Computed properties of CrAlF6 (Fm-3m)

This crystal was built from MoAlF6 (Fm-3m; itself a constructed crystal) by replacing Mo by Cr.

How was it computed?
VASP relaxed the cell in r2SCAN, with PBE PAW potentials (F, Al, Cr), a 520 eV cutoff, Gaussian smearing of 0.1 eV. That geometry also served for the hybrid HSE06 (VASP).

Computing times, on virtual CPUs of a shared AMD EPYC server
Method | k-points | One run
r2SCAN (VASP) | 9×9×9 | not given
SCAN (VASP) | 9×9×9 | not given
Hartree-Fock (VASP) | 3×3×3 | not given
HSE06 (VASP) | 8×8×8 | not given
PBEsol+DMFT (w2dynamics) | 14×14×14 | 7.2 min on 8 CPUs
One run is the wall time to compute the 8-atom cell from scratch, at fixed geometry with those k-points, plus any analysis of its bands, orbitals and charges, which differs between methods. HSE06 (VASP) takes its exact exchange from every second k-point along each axis. Semilocal runs correct the energies, forces and stresses of Hartree-Fock (VASP) for a coarse k-mesh, and a single run's time leaves them out. DMFT's k-points and times are for primitive cells, which can have fewer atoms, and one run covers its bands and all the iterations of its loop.

A machine-learned potential finds that this structure, once disturbed, distorts and gains at least 10 meV per atom. Bulk CrAlF6 was computed with parallel spins. At its relaxed geometry under PBEsol, one antiparallel start ends within 15 meV per magnetic atom, so the true order is left open.

What does the calculation predict?
Band gap (eV): r2SCAN gives 2.91, HSE06 gives 5.26
Formation energy (eV/atom): r2SCAN gives −3.457
Spin moment per atom (μB): r2SCAN gives 0.38, HSE06 gives 0.38
Volume per atom (Å³): r2SCAN gives 12.67

In r2SCAN the valence edge is mainly Cr d and F p; the conduction edge is mainly Cr d. Hartree-Fock typically makes a semiconductor's gap 5.9 eV too wide. Hartree-Fock in the program VASP disagrees on the band gap, giving 19.76 eV. Local-orbital LDA in the program SIESTA disagrees on the band gap, giving 1.24 eV. The Bethe-Salpeter method HSE06+BSE in the program VASP has no result, as its attraction between an electron and a hole came out nearly as large as the gap, or larger. Dynamical mean-field theory (PBEsol+DMFT in w2dynamics; U = 5.7 eV and J = 0.7 eV on Cr d; a static U of 12 eV on F p) describes the paramagnet at 600 K. Such results depend on U and J, and a gap is typically 0.6 eV off. The paramagnet is an insulator, whose states are 86% Cr d just below the gap and 92% just above. It has a gap of about 5.2 eV and unscreened d moments of up to 2.9 μB.

What is known of its stability?
At 0 K, the machine-learned potential MACE-MPA-0 finds it unstable, with imaginary vibration at the zone centre (down to 48i cm⁻¹).

Where are the atoms?
The crystal is cubic (Fm-3m). Its primitive cell in JSON:
{"lattice_angstrom": [[0.0, 3.7003, 3.7003], [3.7003, 0.0, 3.7003], [3.7003, 3.7003, 0.0]], "species": ["F", "F", "F", "F", "F", "F", "Al", "Cr"], "fractional": [[0.757, 0.243, 0.243], [0.243, 0.757, 0.757], [0.243, 0.757, 0.243], [0.757, 0.243, 0.757], [0.243, 0.243, 0.757], [0.757, 0.757, 0.243], [0.0, 0.0, 0.0], [0.5, 0.5, 0.5]]}